Crystal record: SrInSiH (P3m1)

This crystal was built from SrInSnH (P3m1; itself a constructed crystal) by replacing Sn by Si.

VASP relaxed the cell in HSE06, with PBE PAW potentials (H, Si, Sr_sv, In_d), a 520 eV cutoff, Gaussian smearing of 0.02 eV, 25% exact exchange screened at 0.2 1/Å, and energies, forces and stresses corrected to twice the k-points along each axis by r2SCAN's change. That geometry also served for G0W0@HSE06 (VASP). A copy was also relaxed with r2SCAN (VASP).

Computing times, on virtual CPUs of a shared Intel Xeon server
Method | k-points | One run
HSE06 (VASP) | 5×5×4 | 6 min on 2 CPUs
r2SCAN (VASP) | 7×7×6 | 72 s on 1 CPU
r2SCAN+rVV10 (VASP) | 7×7×6 | 2.8 min on 1 CPU
MGGAC (VASP) | 7×7×6 | 2.1 min on 1 CPU
B3PW91 (VASP) | 4×4×3 | 1.8 min on 1 CPU
G0W0@HSE06 (VASP) | 3×3×2 | 4.3 min on 6 CPUs
evGW0@r2SCAN (VASP) | 3×3×2 | 9.9 min on 2 CPUs
RPA@r2SCAN (VASP) | n/a | 33 min on 8 CPUs
One run is the wall time to compute the 4-atom cell from scratch, at fixed geometry with those k-points, plus any analysis of its bands, orbitals and charges, which differs between methods. Semilocal runs correct the energies, forces and stresses of HSE06 (VASP) for a coarse k-mesh, and a single run's time leaves them out. The RPA's time for a cell covers about twenty starts of its program, on the primitive cell and several k-meshes, which count as one run.

The G0W0@HSE06 k-mesh misses a band edge, which was reached by a step of 0.43 eV along the r2SCAN bands.

data_SrInSiH
_symmetry_space_group_name_H-M 'P3m1'
_symmetry_Int_Tables_number 156
_cell_length_a 4.391
_cell_length_b 4.391
_cell_length_c 5.137
_cell_angle_alpha 90
_cell_angle_beta 90
_cell_angle_gamma 120
loop_
_atom_site_label
_atom_site_fract_x
_atom_site_fract_y
_atom_site_fract_z
H1 0.3333 0.6667 0.0678
Sr1 0 0 0.9801
In1 0.3333 0.6667 0.4477
Si1 0.6667 0.3333 0.5688

Property | Method and value
Band gap (eV) | HSE06 gives 0.98, G0W0@HSE06 gives 1.14, r2SCAN gives 0.78
Formation energy (eV/atom) | HSE06 gives −0.342, r2SCAN gives −0.408
Volume per atom (Å³) | HSE06 gives 21.44, r2SCAN gives 21.46
Harmonic-mean electron mass (m_e) | r2SCAN gives 0.264

In HSE06 the gap is indirect. The self-consistent evGW0@r2SCAN in the program VASP gives a band gap of 1.07 eV. Local-orbital LDA in the program SIESTA disagrees on the band gap, giving 0.29 eV. All-electron LDA (VWN) in the program FLEUR disagrees on the band gap, giving 0.43 eV.

At 0 K, PBEsol in the program Quantum ESPRESSO finds no imaginary vibration at the zone centre. The RPA's numerical error is about 5 meV per atom in a crystal with a clear gap and 15 in one without, or at times three times that, so it doesn't resolve smaller differences. In RPA@r2SCAN (VASP), at the HSE06 geometry, this crystal's formation energy from the elements is −0.335 eV/atom.